Relaxed structures: GaAs/In0.1875Al0.25Ga0.5625As0.4375P0.5625 on In0.1875Al0.25Ga0.5625As0.4375P0.5625(001)

Each layer is strained to the substrate's lattice, and an alloy is one quasirandom cell.

Bulk GaAs, strained in its (001) plane (GaAs), relaxed in r2SCAN+rVV10:
{"group": "I-4m2", "cell": {"a": 3.973, "c": 5.678}, "sites": [["As", "2b", 0, 0, 0.5], ["Ga", "2d", 0, 0.5, 0.75]]}

Bulk In0.1875Al0.25Ga0.5625As0.4375P0.5625, strained in its (001) plane (4 Al, 7 As, 9 Ga, 3 In and 9 P atoms), relaxed in r2SCAN+rVV10:
32
Lattice="7.9451 0 0 0 7.9451 0 0 0 11.2202" pbc="T T T"
Ga 7.857 7.937 0.646
Ga 4.055 0.044 0.696
Al 4.019 3.924 0.743
In 7.905 3.979 0.689
As 1.966 0.106 1.991
P 2.071 3.854 2.078
P 5.974 7.944 2.105
P 5.88 3.971 2.194
Ga 5.949 5.976 3.444
Al 1.947 2.005 3.534
Al 5.99 1.971 3.49
In 2.006 5.938 3.489
As 3.989 1.98 4.915
P 7.919 1.993 4.897
As 4.101 5.959 4.987
As 7.828 5.956 4.958
Ga 4.048 0.007 6.349
Ga 7.865 0.055 6.302
Ga 7.858 3.922 6.315
Al 4.053 3.96 6.366
As 1.98 7.879 7.626
P 5.959 0.029 7.736
As 1.969 4.051 7.654
P 5.971 3.944 7.763
Ga 5.952 1.975 9.109
Ga 1.946 5.984 9.131
Ga 5.989 5.972 9.059
In 2.011 1.973 9.193
P 7.919 6.045 10.442
P 7.82 1.897 10.508
As 3.991 5.95 10.526
P 4.115 1.997 10.591

A superlattice of the two layers (7 Al, 35 As, 36 Ga, 5 In and 13 P atoms), relaxed in r2SCAN:
96
Lattice="7.9451 0 0 0 7.9451 0 0 0 33.8659" pbc="T T T"
Ga 7.935 0.063 0.701
Ga 7.923 3.908 0.708
Ga 3.986 0.03 0.778
Ga 3.997 3.937 0.751
As 1.969 0.013 2.141
As 1.977 3.957 2.125
As 5.98 0.031 2.169
As 5.972 3.939 2.172
Ga 1.974 5.954 3.539
Ga 5.973 5.959 3.549
Ga 1.983 1.989 3.571
Ga 5.965 1.984 3.611
As 0.011 1.986 5.004
As 3.964 1.985 4.996
As 0.004 5.957 4.98
As 3.971 5.959 4.957
Ga 0.003 3.976 6.404
Ga 3.971 3.98 6.397
Ga 0.004 7.939 6.406
Ga 3.97 7.936 6.399
As 1.986 3.976 7.817
As 5.96 3.974 7.813
As 1.987 7.941 7.822
As 5.959 7.942 7.818
Ga 1.984 1.988 9.233
Ga 5.962 1.989 9.234
Ga 1.984 5.956 9.234
Ga 5.962 5.955 9.235
As 3.971 1.994 10.645
As 3.97 5.949 10.64
As 0.002 1.987 10.664
As 0.004 5.957 10.657
Ga 3.972 7.94 12.037
Ga 0.008 3.978 12.085
Ga 3.966 3.975 12.072
Ga 0.003 7.939 12.08
As 1.993 3.977 13.517
As 5.953 3.985 13.485
As 2.012 7.938 13.475
As 5.935 7.931 13.465
Ga 2.014 1.964 14.908
Ga 5.939 1.978 14.86
Ga 2.018 5.978 14.93
Ga 5.929 5.966 14.916
As 7.925 1.902 16.239
As 4.002 2.002 16.336
As 7.939 6.039 16.285
As 3.98 5.946 16.404
Ga 4.028 0.032 17.773
Ga 7.884 0.017 17.755
Al 3.988 3.94 17.831
In 7.933 3.95 17.796
As 1.973 0.108 19.112
P 5.965 0.022 19.168
P 2.076 3.856 19.203
P 5.873 3.956 19.256
Ga 5.948 5.98 20.499
Al 1.954 2.006 20.643
Al 5.979 1.975 20.574
In 2.004 5.942 20.601
As 3.993 1.982 22.013
P 7.911 1.993 21.978
As 7.812 5.957 22.036
As 4.115 5.96 22.066
Ga 4.05 0.003 23.432
Ga 7.857 0.055 23.381
Ga 7.849 3.922 23.393
Al 4.053 3.966 23.448
As 1.965 4.053 24.728
As 1.976 7.879 24.703
P 5.958 0.029 24.815
P 5.968 3.946 24.84
Ga 5.988 5.972 26.131
Ga 5.952 1.976 26.178
Ga 1.943 5.984 26.206
In 2.01 1.977 26.269
P 7.913 6.045 27.512
P 7.814 1.9 27.579
As 3.993 5.949 27.593
P 4.12 1.998 27.66
Ga 7.847 7.937 28.93
Ga 4.063 0.043 28.979
Al 4.027 3.927 29.028
In 7.893 3.983 28.979
As 1.966 0.106 30.25
P 2.072 3.855 30.34
P 5.972 7.938 30.402
P 5.875 3.98 30.498
In 2.01 5.94 31.737
Al 1.948 2.004 31.781
Al 5.994 1.97 31.775
Ga 5.943 5.98 31.768
As 3.974 1.966 33.167
P 7.941 1.989 33.152
As 7.863 5.955 33.241
As 4.062 5.971 33.286
